Relaxed crystal structures

BiThO3 (C2/m), relaxed in r2SCAN:
{"group": "C2/m", "cell": {"a": 5.686, "b": 5.701, "c": 10.456, "beta": 93.31}, "sites": [["Th", "4i", 0.2679, 0, 0.1325], ["Bi", "4i", 0.724, 0, 0.3916], ["O", "4g", 0, 0.2476, 0], ["O", "8j", 0.0527, 0.2596, 0.2628]]}

ZnThO3 (Pnma), relaxed in r2SCAN:
{"group": "Pnma", "cell": {"a": 5.942, "b": 7.776, "c": 5.429}, "sites": [["Th", "4c", 0.0816, 0.25, 0.478], ["Zn", "4a", 0, 0, 0], ["O", "4c", 0.4555, 0.25, 0.6226], ["O", "8d", 0.1831, 0.5613, 0.6845]]}

BiInO3 (Cmc21), relaxed in r2SCAN:
{"group": "Cmc2_1", "cell": {"a": 3.331, "b": 10.631, "c": 7.881}, "sites": [["Bi", "4a", 0, 0.2708, 0.275], ["In", "4a", 0, 0.9947, 0.9901], ["O", "4a", 0, 0.9158, 0.24], ["O", "4a", 0, 0.6391, 0.4358], ["O", "4a", 0, 0.6272, 0.0185]]}

BiInO3 (C2/c), relaxed in r2SCAN:
{"group": "C2/c", "cell": {"a": 10.071, "b": 5.975, "c": 10.284, "beta": 108.75}, "sites": [["Bi", "8f", 0.1358, 0.1795, 0.1345], ["In", "4e", 0, 0.2478, 0.75], ["In", "4d", 0.25, 0.25, 0.5], ["O", "8f", 0.0799, 0.1715, 0.581], ["O", "8f", 0.1651, 0.5414, 0.3674], ["O", "8f", 0.3511, 0.5361, 0.1693]]}

BiInO3 (Pbam), relaxed in r2SCAN:
{"group": "Pbam", "cell": {"a": 5.861, "b": 11.922, "c": 8.189}, "sites": [["Bi", "4g", 0.6882, 0.1161, 0], ["Bi", "4h", 0.6921, 0.1257, 0.5], ["In", "8i", 0.2398, 0.1264, 0.2463], ["O", "4g", 0.3232, 0.1792, 0], ["O", "4h", 0.3307, 0.0814, 0.5], ["O", "8i", 0.064, 0.2773, 0.2971], ["O", "4f", 0, 0.5, 0.1741], ["O", "4e", 0, 0, 0.1991]]}

BiInO3 (Pnma), no spin, relaxed in r2SCAN:
{"group": "Pnma", "cell": {"a": 5.922, "b": 16.536, "c": 11.86}, "sites": [["Bi", "4c", 0.1885, 0.25, 0.1432], ["Bi", "4c", 0.3126, 0.25, 0.6149], ["Bi", "8d", 0.1774, 0.5218, 0.1232], ["In", "8d", 0.2254, 0.6257, 0.3781], ["In", "8d", 0.2539, 0.1214, 0.3743], ["O", "4c", 0.178, 0.25, 0.9062], ["O", "4c", 0.3379, 0.25, 0.4232], ["O", "8d", 0.0286, 0.0899, 0.006], ["O", "8d", 0.0703, 0.1149, 0.5279], ["O", "8d", 0.0273, 0.1599, 0.2457], ["O", "8d", 0.071, 0.6373, 0.2143], ["O", "8d", 0.1971, 0.4986, 0.8255]]}

BiInO3 (P-1), relaxed in r2SCAN:
{"group": "P-1", "cell": {"a": 5.584, "b": 7.459, "c": 7.62, "alpha": 68.2, "beta": 88.45, "gamma": 88.14}, "sites": [["Bi", "2i", 0.2423, 0.3895, 0.1537], ["Bi", "2i", 0.2485, 0.3103, 0.6753], ["In", "2i", 0.2557, 0.8999, 0.6065], ["In", "2i", 0.2573, 0.9184, 0.1094], ["O", "2i", 0.0979, 0.1962, 0.4259], ["O", "2i", 0.1009, 0.007, 0.8196], ["O", "2i", 0.1231, 0.6346, 0.2348], ["O", "2i", 0.4052, 0.1992, 0.9587], ["O", "2i", 0.4034, 0.6208, 0.7641], ["O", "2i", 0.4498, 0.9181, 0.3559]]}
